Relaxed structures from a DFT study of Al at the Σ11 (113)[1-10] symmetric tilt grain boundary in fcc Ir

They can include metastable forms and reference structures, such as a clean host or a free molecule. Learned potentials proposed many of the starting structures, and made any amorphous part.

A slab (AlIr153), relaxed in r2SCAN with the first 21 atoms held:
154
Lattice="9.5158 -4.5086 0 0 9.0173 0 0 0 37.1" pbc="T T F"
Ir 2.036 0.199 17.839
Ir 4.755 0.199 17.839
Ir 7.474 0.199 17.839
Ir 0.677 4.708 17.839
Ir 3.396 4.707 17.839
Ir 6.114 4.707 17.839
Ir 8.833 4.707 17.839
Ir 7.474 -2.278 19.133
Ir 0.677 2.231 19.133
Ir 3.396 2.231 19.133
Ir 6.114 2.231 19.133
Ir 8.833 2.231 19.133
Ir 2.036 6.739 19.133
Ir 4.755 6.739 19.133
Ir 2.036 0.206 20.416
Ir 4.755 0.206 20.416
Ir 7.474 0.206 20.416
Ir 0.677 4.715 20.416
Ir 3.396 4.715 20.416
Ir 6.114 4.715 20.416
Ir 8.833 4.715 20.416
Ir 4.755 -2.201 6.492
Ir 7.474 -2.201 6.492
Ir 0.676 2.308 6.492
Ir 3.396 2.308 6.492
Ir 6.114 2.308 6.492
Ir 8.833 2.308 6.492
Ir 2.036 6.817 6.492
Ir 0.674 -0.179 7.389
Ir 3.393 -0.179 7.389
Ir 6.112 -0.179 7.389
Ir 8.83 -0.179 7.389
Ir 2.033 4.33 7.389
Ir 4.752 4.33 7.389
Ir 7.471 4.33 7.389
Ir 6.114 -2.695 8.665
Ir 8.833 -2.695 8.665
Ir 2.036 1.814 8.665
Ir 4.754 1.813 8.665
Ir 7.473 1.813 8.665
Ir 0.676 6.322 8.665
Ir 3.395 6.322 8.665
Ir 2.037 -0.616 9.792
Ir 4.756 -0.616 9.792
Ir 7.475 -0.615 9.792
Ir 0.678 3.893 9.792
Ir 3.397 3.893 9.792
Ir 6.115 3.893 9.792
Ir 8.834 3.893 9.791
Ir 7.473 -3.075 10.942
Ir 0.675 1.433 10.943
Ir 3.394 1.433 10.942
Ir 6.113 1.433 10.942
Ir 8.832 1.433 10.942
Ir 2.035 5.942 10.943
Ir 4.754 5.942 10.942
Ir 3.395 -1.026 12.097
Ir 6.113 -1.026 12.097
Ir 8.832 -1.026 12.097
Ir 2.035 3.482 12.097
Ir 4.754 3.482 12.097
Ir 7.473 3.483 12.097
Ir 0.676 7.991 12.097
Ir 8.833 -3.484 13.275
Ir 2.036 1.025 13.275
Ir 4.755 1.025 13.275
Ir 7.474 1.025 13.275
Ir 0.677 5.534 13.275
Ir 3.396 5.534 13.275
Ir 6.114 5.534 13.275
Ir 4.754 -1.437 14.425
Ir 7.473 -1.438 14.425
Ir 0.676 3.071 14.425
Ir 3.395 3.071 14.425
Ir 6.114 3.071 14.425
Ir 8.833 3.071 14.425
Ir 2.036 7.58 14.427
Ir 0.676 0.618 15.578
Ir 3.395 0.618 15.578
Ir 6.114 0.618 15.578
Ir 8.832 0.618 15.578
Ir 2.035 5.126 15.578
Ir 4.754 5.126 15.577
Ir 7.473 5.126 15.578
Ir 6.115 -1.841 16.788
Ir 8.834 -1.841 16.787
Ir 2.037 2.667 16.788
Ir 4.756 2.667 16.787
Ir 7.475 2.667 16.788
Ir 0.677 7.176 16.787
Ir 3.397 7.176 16.787
Ir 6.116 -1.834 21.474
Ir 8.833 -1.838 21.469
Ir 2.036 2.671 21.468
Ir 4.755 2.671 21.469
Ir 7.472 2.674 21.474
Ir 0.676 7.18 21.468
Ir 3.396 7.181 21.469
Ir 0.677 0.623 22.69
Ir 3.395 0.622 22.69
Ir 6.115 0.623 22.688
Ir 8.832 0.623 22.686
Ir 2.036 5.131 22.69
Ir 4.756 5.132 22.686
Ir 7.473 5.132 22.688
Ir 4.756 -1.433 23.816
Ir 7.481 -1.431 23.826
Ir 0.68 3.076 23.816
Ir 3.393 3.076 23.817
Ir 6.109 3.078 23.827
Ir 8.834 3.075 23.816
Ir 2.036 7.586 23.817
Ir 8.836 -3.483 25.001
Ir 2.037 1.03 25.011
Ir 4.753 1.026 25.002
Ir 7.472 1.032 25.003
Ir 0.676 5.534 25.003
Ir 3.398 5.534 25.002
Ir 6.117 5.541 25.003
Ir 3.396 -1.026 26.147
Ir 8.819 -1.025 26.133
Ir 4.768 3.485 26.135
Ir 0.676 7.991 26.147
Ir 6.113 -1.023 26.157
Ir 2.036 3.49 26.152
Ir 7.474 3.486 26.156
Ir 7.48 -3.078 27.316
Ir 6.11 1.43 27.315
Ir 8.827 1.434 27.31
Ir 0.676 1.454 27.311
Ir 3.396 1.454 27.309
Ir 2.036 5.949 27.327
Ir 4.761 5.942 27.31
Ir 2.037 -0.648 28.442
Ir 4.742 -0.638 28.428
Ir 7.489 -0.639 28.435
Ir 0.688 3.881 28.438
Ir 3.387 3.882 28.438
Ir 6.102 3.869 28.436
Ir 8.848 3.87 28.429
Ir 6.116 -2.634 29.702
Ir 8.841 -2.63 29.708
Ir 2.038 1.854 29.67
Ir 4.746 1.878 29.706
Ir 7.473 1.875 29.705
Ir 0.671 6.383 29.654
Ir 3.4 6.384 29.654
Ir 8.806 -0.153 30.619
Ir 0.67 -0.143 30.622
Ir 3.404 -0.145 30.623
Ir 6.109 -0.143 30.602
Al 2.037 4.345 30.634
Ir 4.784 4.356 30.619
Ir 7.48 4.364 30.602

A slab (AlIr153), relaxed in r2SCAN with the first 21 atoms held:
154
Lattice="9.5158 -4.5086 0 0 9.0173 0 0 0 37.1" pbc="T T F"
Ir 2.036 0.199 17.839
Ir 4.755 0.199 17.839
Ir 7.474 0.199 17.839
Ir 0.677 4.708 17.839
Ir 3.396 4.707 17.839
Ir 6.114 4.707 17.839
Ir 8.833 4.707 17.839
Ir 7.474 -2.278 19.133
Ir 0.677 2.231 19.133
Ir 3.396 2.231 19.133
Ir 6.114 2.231 19.133
Ir 8.833 2.231 19.133
Ir 2.036 6.739 19.133
Ir 4.755 6.739 19.133
Ir 2.036 0.206 20.416
Ir 4.755 0.206 20.416
Ir 7.474 0.206 20.416
Ir 0.677 4.715 20.416
Ir 3.396 4.715 20.416
Ir 6.114 4.715 20.416
Ir 8.833 4.715 20.416
Ir 4.755 -2.202 6.495
Ir 7.474 -2.201 6.495
Ir 0.677 2.307 6.495
Ir 3.396 2.307 6.495
Ir 6.114 2.307 6.495
Ir 8.833 2.307 6.494
Ir 2.036 6.816 6.495
Ir 0.674 -0.18 7.39
Ir 3.393 -0.18 7.391
Ir 6.112 -0.18 7.39
Ir 8.831 -0.18 7.39
Ir 2.034 4.329 7.39
Ir 4.752 4.328 7.39
Ir 7.471 4.329 7.39
Ir 6.114 -2.696 8.667
Ir 8.833 -2.696 8.667
Ir 2.036 1.812 8.667
Ir 4.755 1.812 8.667
Ir 7.473 1.813 8.667
Ir 0.676 6.321 8.667
Ir 3.395 6.321 8.667
Ir 2.037 -0.616 9.793
Ir 4.756 -0.616 9.793
Ir 7.475 -0.616 9.793
Ir 0.678 3.892 9.793
Ir 3.397 3.892 9.793
Ir 6.115 3.892 9.793
Ir 8.834 3.892 9.793
Ir 7.473 -3.076 10.944
Ir 0.676 1.433 10.943
Ir 3.394 1.432 10.944
Ir 6.113 1.432 10.943
Ir 8.832 1.432 10.944
Ir 2.035 5.941 10.944
Ir 4.754 5.941 10.944
Ir 3.395 -1.027 12.099
Ir 6.113 -1.027 12.098
Ir 8.832 -1.027 12.098
Ir 2.035 3.482 12.098
Ir 4.754 3.482 12.098
Ir 7.473 3.482 12.098
Ir 0.676 7.99 12.098
Ir 8.833 -3.484 13.276
Ir 2.036 1.024 13.276
Ir 4.755 1.024 13.276
Ir 7.474 1.024 13.276
Ir 0.677 5.533 13.276
Ir 3.396 5.533 13.276
Ir 6.115 5.533 13.276
Ir 4.755 -1.438 14.425
Ir 7.473 -1.438 14.425
Ir 0.676 3.071 14.425
Ir 3.395 3.071 14.425
Ir 6.114 3.071 14.425
Ir 8.832 3.07 14.425
Ir 2.035 7.579 14.425
Ir 0.675 0.618 15.578
Ir 3.394 0.617 15.579
Ir 6.114 0.617 15.578
Ir 8.832 0.618 15.578
Ir 2.036 5.126 15.578
Ir 4.754 5.126 15.579
Ir 7.473 5.126 15.578
Ir 6.114 -1.841 16.786
Ir 8.835 -1.842 16.788
Ir 2.037 2.667 16.787
Ir 4.756 2.667 16.787
Ir 7.475 2.667 16.788
Ir 0.679 7.177 16.785
Ir 3.397 7.176 16.787
Ir 6.115 -1.837 21.467
Ir 8.839 -1.836 21.476
Ir 2.038 2.672 21.466
Ir 4.753 2.672 21.466
Ir 7.469 2.673 21.475
Ir 0.677 7.181 21.466
Ir 3.396 7.181 21.468
Ir 0.68 0.624 22.689
Ir 3.395 0.624 22.696
Ir 6.111 0.624 22.689
Ir 8.831 0.625 22.69
Ir 2.036 5.13 22.69
Ir 4.754 5.13 22.69
Ir 7.476 5.133 22.689
Ir 4.755 -1.433 23.811
Ir 7.472 -1.435 23.809
Ir 0.672 3.077 23.807
Ir 3.395 3.08 23.819
Ir 6.119 3.077 23.806
Ir 8.834 3.074 23.809
Ir 2.036 7.583 23.811
Ir 8.837 -3.482 25.004
Ir 2.047 1.035 25.014
Ir 4.744 1.034 25.013
Ir 7.469 1.027 25.005
Ir 0.68 5.538 25.004
Ir 3.395 5.537 25.012
Ir 6.111 5.537 25.003
Ir 3.394 -1.038 26.146
Ir 6.118 -1.008 26.135
Ir 8.827 -1.023 26.138
Ir 7.478 3.487 26.139
Ir 0.67 8.01 26.135
Ir 2.026 3.487 26.153
Ir 4.762 3.487 26.153
Ir 7.473 -3.068 27.303
Ir 0.687 1.448 27.313
Ir 6.102 1.449 27.313
Ir 8.835 1.44 27.303
Ir 2.044 5.939 27.315
Ir 4.746 5.938 27.317
Ir 3.395 1.476 27.363
Ir 2.025 -0.644 28.413
Ir 4.766 -0.645 28.413
Ir 7.459 -0.646 28.419
Ir 0.655 3.875 28.416
Al 3.396 3.901 28.382
Ir 6.136 3.876 28.416
Ir 8.848 3.862 28.418
Ir 6.104 -2.653 29.7
Ir 8.826 -2.638 29.721
Ir 7.478 1.87 29.717
Ir 0.683 6.365 29.705
Ir 3.395 6.386 29.714
Ir 2.016 1.888 29.751
Ir 4.771 1.89 29.754
Ir 2.069 4.316 30.534
Ir 4.724 4.316 30.537
Ir 8.828 -0.164 30.59
Ir 0.695 -0.147 30.589
Ir 3.396 -0.141 30.577
Ir 6.096 -0.147 30.589
Ir 7.479 4.345 30.591
